Relaxed structures: Fm-3m SrO(100) on Fm-3m LiCl(100)

5 cells of SrO(100) on 5 of LiCl(100), with [03-1] along [01-3]; the film is strained by −1.3% and −1.3% in the plane and +0.9% along its normal. The learned potential PET-MAD placed the film on the substrate, for up to three pairs of terminations. DFT then relaxed up to 6 Å on each side of the interface, with the rest of the substrate held and the rest of the film rigid, and the same atoms of each slab alone.

The interface (40 Cl, 40 Li, 35 O and 35 Sr atoms), relaxed in r2SCAN+rVV10:
150
Lattice="3.5939 7.1879 0 -7.1879 3.5939 0 0 0 50.4" pbc="T T F"
Cl -3.591 3.591 6.903
Cl 0.003 3.591 6.903
Cl -3.591 7.185 6.903
Cl 0.003 7.185 6.903
Cl -3.591 10.779 6.903
Li -1.794 1.8 7.079
Li -5.388 5.394 7.079
Li -1.794 5.394 7.079
Li 1.8 5.394 7.079
Li -1.794 8.988 7.079
Li -7.179 3.6 9.444
Li -3.585 3.6 9.444
Li 0.009 3.6 9.444
Li -3.585 7.194 9.444
Li 0.009 7.194 9.444
Cl -1.797 1.795 9.509
Cl -5.391 5.388 9.509
Cl -1.797 5.388 9.509
Cl 1.797 5.388 9.509
Cl -1.797 8.982 9.509
Cl 0 0 12.028
Li -1.797 1.797 12.028
Cl -3.594 3.594 12.028
Cl 0 3.594 12.028
Li -5.391 5.391 12.028
Li -1.797 5.391 12.028
Li 1.797 5.391 12.028
Cl -3.594 7.188 12.028
Cl 0 7.188 12.028
Li -1.797 8.985 12.028
Li 0 0 14.569
Cl -1.797 1.797 14.569
Li -3.594 3.594 14.569
Li 0 3.594 14.569
Cl -5.391 5.391 14.569
Cl -1.797 5.391 14.569
Cl 1.797 5.391 14.569
Li -3.594 7.188 14.569
Li 0 7.188 14.569
Cl -1.797 8.985 14.569
Cl 0 0 17.111
Li -1.797 1.797 17.111
Cl -3.594 3.594 17.111
Cl 0 3.594 17.111
Li -5.391 5.391 17.111
Li -1.797 5.391 17.111
Li 1.797 5.391 17.111
Cl -3.594 7.188 17.111
Cl 0 7.188 17.111
Li -1.797 8.985 17.111
Li 0 0 19.652
Cl -1.797 1.797 19.652
Li -3.594 3.594 19.652
Li 0 3.594 19.652
Cl -5.391 5.391 19.652
Cl -1.797 5.391 19.652
Cl 1.797 5.391 19.652
Li -3.594 7.188 19.652
Li 0 7.188 19.652
Cl -1.797 8.985 19.652
Li -5.392 5.389 22.148
Cl -7.174 3.594 22.197
Cl -3.596 3.608 22.197
Cl 0 3.579 22.196
Cl -3.609 7.186 22.195
Cl -0.002 7.187 22.152
Li -1.866 1.735 22.259
Li -1.73 5.451 22.252
Li 1.735 5.46 22.255
Li -1.737 8.917 22.257
Li -0.052 3.536 24.546
Li -3.539 3.649 24.549
Li -3.654 7.242 24.543
Li -3.542 10.729 24.551
Cl -1.833 1.815 24.845
Cl -5.391 5.39 24.825
Cl -1.762 5.372 24.848
Cl 1.815 5.426 24.846
Cl -1.816 8.948 24.848
Li -0.029 7.178 25.791
O -0.031 7.176 27.672
Sr -3.257 2.536 27.955
Sr -0.403 4.627 27.956
Sr -5.424 5.379 27.968
Sr 2.516 6.806 27.955
Sr -2.582 7.545 27.956
O -0.741 2.154 28.104
O 2.133 4.29 28.102
O -2.918 5.009 28.1
O -2.2 10.061 28.102
Sr -0.745 2.147 30.547
O -3.271 2.473 30.509
Sr 2.126 4.294 30.547
O -0.389 4.691 30.51
Sr -2.915 5.016 30.546
O 2.453 6.819 30.511
Sr -0.032 7.176 30.532
O -2.518 7.531 30.509
Sr -2.192 10.058 30.547
O -5.423 5.378 30.567
O -0.751 2.144 33.13
Sr -3.267 2.504 33.13
O 2.124 4.301 33.13
Sr -0.392 4.66 33.13
O -2.908 5.019 33.13
Sr -5.424 5.379 33.13
Sr 2.483 6.816 33.13
O -0.033 7.176 33.13
Sr -2.548 7.535 33.13
O -2.189 10.051 33.13
Sr -0.751 2.144 35.727
O -3.267 2.504 35.727
Sr 2.124 4.301 35.727
O -0.392 4.66 35.727
Sr -2.908 5.019 35.727
O -5.424 5.379 35.727
O 2.483 6.816 35.727
Sr -0.033 7.176 35.727
O -2.548 7.535 35.727
Sr -2.189 10.051 35.727
O -0.751 2.144 38.325
Sr -3.267 2.504 38.325
O 2.124 4.301 38.325
Sr -0.392 4.66 38.325
O -2.908 5.019 38.325
Sr -5.424 5.379 38.325
Sr 2.483 6.816 38.325
O -0.033 7.176 38.325
Sr -2.548 7.535 38.325
O -2.189 10.051 38.325
Sr -0.752 2.144 40.923
O -3.269 2.502 40.919
Sr 2.123 4.3 40.923
O -0.394 4.659 40.919
Sr -2.908 5.019 40.923
O -5.425 5.378 40.919
O 2.481 6.815 40.919
Sr -0.033 7.175 40.923
O -2.55 7.534 40.919
Sr -2.189 10.05 40.923
O -0.753 2.138 43.418
O 2.122 4.294 43.418
O -2.909 5.013 43.418
O -0.034 7.169 43.418
O -2.191 10.044 43.418
Sr -3.268 2.5 43.494
Sr -0.393 4.657 43.494
Sr -5.425 5.376 43.494
Sr 2.482 6.813 43.494
Sr -2.55 7.532 43.494

The strained slab of Fm-3m SrO(100) alone (35 O and 35 Sr atoms), relaxed in r2SCAN+rVV10:
70
Lattice="3.5939 7.1879 0 -7.1879 3.5939 0 0 0 28.8" pbc="T T F"
O -0.751 2.143 6.713
Sr -3.267 2.503 6.651
O 2.124 4.299 6.713
Sr -0.392 4.66 6.651
O -2.907 5.018 6.713
Sr -5.423 5.378 6.651
Sr 2.483 6.816 6.651
O -0.032 7.174 6.713
Sr -2.548 7.535 6.651
O -2.188 10.05 6.713
Sr -0.751 2.145 9.216
O -3.267 2.504 9.19
Sr 2.124 4.301 9.216
O -0.392 4.66 9.19
Sr -2.907 5.02 9.216
O -5.423 5.379 9.19
O 2.484 6.817 9.19
Sr -0.032 7.176 9.216
O -2.548 7.535 9.19
Sr -2.188 10.051 9.216
O -0.75 2.146 11.802
Sr -3.266 2.505 11.802
O 2.125 4.302 11.802
Sr -0.391 4.662 11.802
O -2.906 5.021 11.802
Sr -5.422 5.38 11.802
Sr 2.485 6.818 11.802
O -0.031 7.177 11.802
Sr -2.547 7.537 11.802
O -2.188 10.053 11.802
Sr -0.75 2.146 14.4
O -3.266 2.505 14.4
Sr 2.125 4.302 14.4
O -0.391 4.662 14.4
Sr -2.906 5.021 14.4
O -5.422 5.38 14.4
O 2.485 6.818 14.4
Sr -0.031 7.177 14.4
O -2.547 7.537 14.4
Sr -2.188 10.053 14.4
O -0.75 2.146 16.998
Sr -3.266 2.505 16.998
O 2.125 4.302 16.998
Sr -0.391 4.662 16.998
O -2.906 5.021 16.998
Sr -5.422 5.38 16.998
Sr 2.485 6.818 16.998
O -0.031 7.177 16.998
Sr -2.547 7.537 16.998
O -2.188 10.053 16.998
Sr -0.75 2.145 19.595
O -3.268 2.504 19.591
Sr 2.125 4.302 19.595
O -0.393 4.66 19.591
Sr -2.907 5.021 19.595
O -5.424 5.379 19.591
O 2.483 6.817 19.591
Sr -0.032 7.177 19.595
O -2.549 7.535 19.591
Sr -2.188 10.052 19.595
O -0.752 2.139 22.09
O 2.123 4.296 22.09
O -2.908 5.014 22.09
O -0.033 7.171 22.09
O -2.189 10.046 22.09
Sr -3.267 2.502 22.167
Sr -0.392 4.658 22.167
Sr -5.423 5.377 22.167
Sr 2.483 6.815 22.167
Sr -2.548 7.534 22.167
